Li2RaSnSe4 (I-42m)

The starting structure is a guess, made by putting other elements into another crystal's structure, with its cell estimated from like compounds, by learned potentials and a fit to DFT's volumes.

Method
Our DFT code relaxed the cell in r2SCAN, with our DFT code's soft PAW datasets, plane waves to 540 eV, Gaussian smearing of 0.02 eV. That geometry also served for the hybrid HSE06 (VASP) and PBEsol+SOC (VASP). A copy was also relaxed with PBEsol (our DFT code).

Computing times, on virtual CPUs of a shared AMD EPYC server
Method | k-points | One run
r2SCAN (our DFT code) | 5×5×5 | 72 s on 1 CPU
PBEsol (our DFT code) | 5×5×5 | 44 s on 1 CPU
PBEsol+SOC (VASP) | 5×5×5 | not given
r2SCAN+D3(BJ) (our DFT code) | 5×5×5 | 37 s on 1 CPU
mBEEF (VASP) | 5×5×5 | not given
HSE06 (VASP) | 3×3×3 | not given
RS-DDH (our DFT code) | 3×3×3 | 58 s on 2 CPUs
One run is the wall time to compute the 8-atom cell from scratch, at fixed geometry with those k-points, plus any analysis of its bands, orbitals and charges, which differs between methods. One run of RS-DDH (our DFT code) leaves out the run for its permittivity.

Structure
data_Li2RaSnSe4
_symmetry_space_group_name_H-M 'I-42m'
_symmetry_Int_Tables_number 121
_cell_length_a 7.193
_cell_length_b 7.193
_cell_length_c 8.778
_cell_angle_alpha 90
_cell_angle_beta 90
_cell_angle_gamma 90
loop_
_atom_site_label
_atom_site_fract_x
_atom_site_fract_y
_atom_site_fract_z
Li1 0 0.5 0.25
Se1 0.2014 0.2014 0.3301
Sn1 0 0 0.5
Ra1 0 0 0

Ra has 8 Se at 3.38 to 3.55 Å; Li has 4 Se at 2.68 Å; Sn has 4 Se at 2.53 Å.

Stability
At 0 K, r2SCAN finds no imaginary vibration at the zone centre.

Properties
Property | Method and value
Band gap (eV) | r2SCAN gives 2.17, HSE06 gives 2.73, PBEsol gives 1.61, PBEsol+SOC gives 1.72
Formation energy (eV/atom) | r2SCAN gives −1.341, PBEsol gives −1.144
Volume per atom (Å³) | r2SCAN gives 28.38, PBEsol gives 27.25
Mean static permittivity | r2SCAN gives 9.5, PBEsol gives 10.3
Bulk modulus (GPa) | PBEsol gives 34
Harmonic-mean electron mass (m_e) | r2SCAN gives 0.489, PBEsol gives 0.446, PBEsol+SOC gives 0.459

In r2SCAN the gap is direct; the valence edge is mainly Se p; the conduction edge is mainly Se p and Sn s.